Relaxed structures: Fd-3m ZrMo2(100) on P21/c La2Si2O7(011)

3 cells of ZrMo2(100) on 1 of La2Si2O7(011), with [011] along [100]; the film is strained by +1.1% and −2.0% in the plane and +0.3% along its normal. The learned potential PET-MAD placed the film on the substrate, for up to three pairs of terminations. DFT then relaxed up to 6 Å on each side of the interface, with the rest of the substrate held and the rest of the film rigid, and the same atoms of each slab alone.

The interface (24 La, 42 Mo, 84 O, 24 Si and 21 Zr atoms), relaxed in r2SCAN+rVV10:
195
Lattice="5.4243 0 0 -0.0936 15.7818 0 0 0 48" pbc="T T F"
La 4.159 8.813 6.856
La 4.361 2.788 7.062
O 2.598 10.458 7.074
O 1.254 2.454 7.29
O -0.059 10.707 7.433
O 0.51 7.665 7.515
O 4.003 0.796 7.675
La 3.93 12.674 8.066
Si 1.398 10.665 8.166
O 2.923 4.249 8.261
O 0.158 4.462 8.332
O 3.037 7.548 8.38
Si 1.486 3.535 8.465
O 5.3 14.545 8.74
Si 1.482 7.847 8.806
O 1.75 12.05 8.898
Si 4.056 15.571 8.922
O 2.789 14.564 9.056
O 1.398 9.43 9.236
La 4.201 5.778 9.707
O 1.453 2.929 10.007
O 0.997 6.945 10.04
O 4.534 12.316 10.152
O 4.272 0.711 10.27
La 1.281 13.653 10.647
O 3.96 10.018 11.227
Si 1.524 3.777 11.394
O 2.748 4.847 11.393
O 3.736 7.356 11.48
Si 4.138 11.605 11.54
O 0.158 4.639 11.674
Si 4.211 0.273 11.821
Si 3.972 8.756 12.216
O 2.79 12.223 12.206
O -0.082 15.005 12.171
O 2.753 15.262 12.248
La 1.401 6.818 12.371
O -0.044 11.924 12.536
O 1.871 2.879 12.685
O 4.497 1.539 12.777
O 5.337 8.669 13.112
O 2.748 8.839 13.319
La 4.075 3.812 13.511
La 1.358 0.878 13.67
La 4.066 13.662 13.944
La 1.349 10.728 14.103
O 2.677 5.701 14.294
O 0.087 5.87 14.502
O 0.927 13.001 14.837
O 3.553 11.661 14.928
O 0.044 2.616 15.078
La 4.023 7.722 15.242
O 2.634 2.317 15.408
Si 1.452 5.784 15.397
O 2.578 15.059 15.366
O -0.011 15.317 15.443
Si 1.214 14.267 15.791
O 5.299 9.881 15.899
Si 1.278 2.92 16.09
O 1.738 7.153 16.197
Si 3.943 10.743 16.193
O 2.71 9.691 16.303
O 1.448 4.509 16.399
La 4.108 0.986 16.883
O 0.888 2.108 17.425
O 1.217 13.835 17.354
O 4.537 7.585 17.468
O 4.113 11.64 17.54
La 1.317 8.707 18.011
O 3.976 5.184 18.495
O 2.715 0.002 18.591
O 3.686 2.54 18.697
Si 1.388 14.732 18.701
Si 4.147 6.773 18.804
O 0.031 15.594 18.994
Si 4.117 11.208 19.102
Si 3.973 3.909 19.497
O 2.79 7.377 19.485
O 5.342 10.158 19.451
O 2.753 10.415 19.528
La 1.401 1.971 19.651
O 5.38 7.077 19.816
O 1.778 13.814 19.965
O 4.404 12.474 20.057
O 5.337 3.823 20.392
O 2.748 3.993 20.599
La 3.982 14.747 20.791
La 1.264 11.813 20.95
La 4.066 8.816 21.224
La 1.349 5.881 21.383
O 2.677 0.854 21.574
O 0.087 1.024 21.782
O 0.927 8.154 22.117
O 3.553 6.814 22.208
O -0.049 13.551 22.358
La 4.023 2.875 22.522
O 2.578 10.213 22.646
Si 1.45 0.927 22.674
O -0.017 10.46 22.717
O 2.516 13.236 22.71
O 5.314 4.958 23.066
Si 1.203 9.429 23.114
Si 4.008 5.878 23.413
Si 1.161 13.836 23.405
O 1.727 2.306 23.469
O 2.756 4.858 23.511
O 1.336 15.438 23.684
La 3.987 11.917 24.136
O 4.476 6.709 24.737
O 1.119 9.116 24.742
O 0.738 13.01 24.724
O 4.539 2.78 24.775
La 1.216 4.027 25.116
O 3.459 13.689 25.673
O 3.587 0.562 25.948
O 2.526 11.028 25.852
Si 3.969 2.156 26.121
Si 1.341 9.972 26.147
O 2.676 5.587 26.208
Si 4.13 6.267 26.264
Si 3.996 14.908 26.544
O 2.554 2.759 26.604
O 0.03 10.856 26.652
O 5.266 5.281 26.881
O 0.137 14.991 26.888
La 1.473 12.894 26.962
O 5.112 2.359 27.256
O 4.116 7.543 27.259
O 1.666 9.09 27.467
La 1.574 1.021 27.834
La 1.558 6.856 27.759
O 3.084 14.752 27.968
Mo 4.672 10.613 28.703
Mo 4.532 2.955 29.224
Mo 4.55 5.19 29.2
Mo 4.364 8.315 29.18
Mo 4.351 13.122 29.276
Mo 4.306 15.759 29.57
Zr 1.755 9.569 29.836
Zr 1.813 4.175 30.21
Zr 1.727 14.502 30.343
Mo 0.41 6.857 30.938
Mo 3.117 6.851 30.909
Mo 0.416 11.968 30.975
Mo 3.107 11.978 31.008
Mo 0.473 1.537 31.1
Mo 3.159 1.5 31.052
Zr 4.467 9.478 31.912
Zr 4.51 4.212 32.034
Zr 4.445 14.607 32.048
Mo 1.802 2.887 32.945
Mo 1.782 5.551 32.922
Mo 1.757 8.149 32.886
Mo 1.748 10.724 32.9
Mo 1.808 0.224 32.989
Mo 1.726 13.33 33.021
Zr 4.517 1.552 33.902
Zr 4.478 6.838 33.864
Zr 4.457 12.034 33.906
Mo 0.429 4.183 34.839
Mo 3.142 4.183 34.839
Mo 0.398 9.443 34.839
Mo 3.11 9.444 34.839
Mo 0.367 14.704 34.839
Mo 3.079 14.704 34.839
Zr 1.801 1.553 35.789
Zr 1.77 6.814 35.789
Zr 1.739 12.074 35.789
Mo 4.523 0.231 36.745
Mo 4.506 2.869 36.746
Mo 4.492 5.492 36.745
Mo 4.474 8.13 36.746
Mo 4.461 10.752 36.745
Mo 4.443 13.39 36.746
Zr 1.79 4.184 37.688
Zr 1.759 9.445 37.688
Zr 1.728 14.705 37.688
Mo 0.451 1.555 38.607
Mo 3.166 1.552 38.616
Mo 0.42 6.816 38.607
Mo 3.135 6.812 38.616
Mo 0.389 12.076 38.607
Mo 3.104 12.073 38.616
Zr 4.508 4.183 39.551
Zr 4.477 9.444 39.551
Zr 4.446 14.705 39.551
Mo 1.819 0.175 40.442
Mo 1.797 2.938 40.445
Mo 1.787 5.436 40.442
Mo 1.766 8.199 40.445
Mo 1.756 10.696 40.442
Mo 1.735 13.459 40.445
Zr 4.551 1.558 41.214
Zr 4.519 6.819 41.214
Zr 4.488 12.079 41.214

The strained slab of Fd-3m ZrMo2(100) alone (42 Mo and 21 Zr atoms), relaxed in r2SCAN+rVV10:
63
Lattice="5.4243 0 0 -0.0936 15.7818 0 0 0 25.6" pbc="T T F"
Mo 4.399 8.292 6.802
Mo 4.388 15.76 6.792
Mo 4.414 10.469 6.874
Mo 4.376 13.575 6.897
Mo 4.407 2.888 6.978
Mo 4.467 5.385 6.969
Zr 1.725 4.134 7.7
Zr 1.695 9.363 7.666
Zr 1.668 14.684 7.673
Mo 0.4 1.514 8.617
Mo 3.083 1.512 8.621
Mo 0.37 6.756 8.623
Mo 3.051 6.753 8.619
Mo 0.357 12.021 8.595
Mo 3.002 12.018 8.596
Zr 4.438 4.132 9.612
Zr 4.406 9.391 9.598
Zr 4.379 14.656 9.601
Mo 1.751 0.185 10.507
Mo 1.733 2.827 10.547
Mo 1.72 5.438 10.546
Mo 1.702 8.08 10.509
Mo 1.687 10.697 10.51
Mo 1.673 13.349 10.513
Zr 4.456 1.494 11.502
Zr 4.422 6.772 11.501
Zr 4.392 12.023 11.488
Mo 0.372 4.133 12.432
Mo 3.084 4.133 12.432
Mo 0.34 9.393 12.432
Mo 3.053 9.393 12.432
Mo 0.309 14.654 12.432
Mo 3.021 14.654 12.432
Zr 1.743 1.503 13.383
Zr 1.712 6.763 13.383
Zr 1.681 12.024 13.383
Mo 4.465 0.181 14.339
Mo 4.448 2.819 14.34
Mo 4.434 5.441 14.339
Mo 4.417 8.08 14.34
Mo 4.403 10.702 14.339
Mo 4.386 13.34 14.34
Zr 1.732 4.134 15.282
Zr 1.701 9.394 15.282
Zr 1.67 14.655 15.282
Mo 0.393 1.505 16.2
Mo 3.109 1.501 16.209
Mo 0.362 6.765 16.2
Mo 3.077 6.762 16.209
Mo 0.331 12.026 16.2
Mo 3.046 12.023 16.209
Zr 4.451 4.133 17.144
Zr 4.42 9.394 17.144
Zr 4.388 14.654 17.144
Mo 1.761 0.125 18.036
Mo 1.74 2.888 18.038
Mo 1.73 5.385 18.036
Mo 1.708 8.148 18.038
Mo 1.698 10.646 18.036
Mo 1.677 13.409 18.038
Zr 4.493 1.508 18.808
Zr 4.462 6.768 18.808
Zr 4.43 12.029 18.808

The strained slab of Fd-3m ZrMo2(100) alone (42 Mo and 21 Zr atoms), relaxed in r2SCAN+rVV10:
63
Lattice="5.4243 0 0 -0.0936 15.7818 0 0 0 25.6" pbc="T T F"
Zr 4.57 3.277 6.84
Zr 4.496 8.529 6.844
Zr 4.526 13.793 6.854
Mo 1.831 1.891 7.61
Mo 1.793 4.659 7.612
Mo 1.778 7.144 7.596
Mo 1.742 9.9 7.617
Mo 1.771 12.431 7.616
Mo 1.746 15.18 7.594
Zr 4.531 0.643 8.55
Zr 4.491 5.905 8.559
Zr 4.456 11.162 8.553
Mo 3.155 3.271 9.443
Mo 3.115 8.533 9.446
Mo 3.092 13.796 9.447
Mo 0.441 3.273 9.457
Mo 0.402 8.537 9.455
Mo 0.379 13.794 9.462
Zr 1.807 0.642 10.382
Zr 1.772 5.904 10.384
Zr 1.739 11.164 10.385
Mo 4.475 7.221 11.349
Mo 4.427 15.107 11.347
Mo 4.508 1.961 11.351
Mo 4.489 4.586 11.351
Mo 4.457 9.845 11.352
Mo 4.442 12.481 11.351
Zr 1.783 3.274 12.297
Zr 1.752 8.534 12.297
Zr 1.72 13.795 12.297
Mo 0.442 0.643 13.247
Mo 3.154 0.643 13.247
Mo 0.411 5.904 13.247
Mo 3.123 5.903 13.247
Mo 0.38 11.164 13.247
Mo 3.092 11.164 13.247
Zr 4.497 3.274 14.196
Zr 4.466 8.534 14.196
Zr 4.435 13.795 14.196
Mo 1.796 1.956 15.17
Mo 1.777 4.588 15.164
Mo 1.765 7.216 15.17
Mo 1.745 9.848 15.164
Mo 1.734 12.477 15.17
Mo 1.714 15.109 15.164
Zr 4.516 0.644 16.062
Zr 4.485 5.905 16.062
Zr 4.454 11.166 16.062
Mo 0.433 3.269 17.053
Mo 3.147 3.276 17.054
Mo 0.402 8.53 17.053
Mo 3.116 8.537 17.054
Mo 0.371 13.79 17.053
Mo 3.085 13.797 17.054
Zr 1.803 0.643 17.956
Zr 1.772 5.904 17.956
Zr 1.741 11.164 17.956
Mo 4.52 1.792 18.771
Mo 4.476 4.733 18.751
Mo 4.489 7.053 18.771
Mo 4.444 9.994 18.751
Mo 4.457 12.313 18.771
Mo 4.413 15.254 18.751
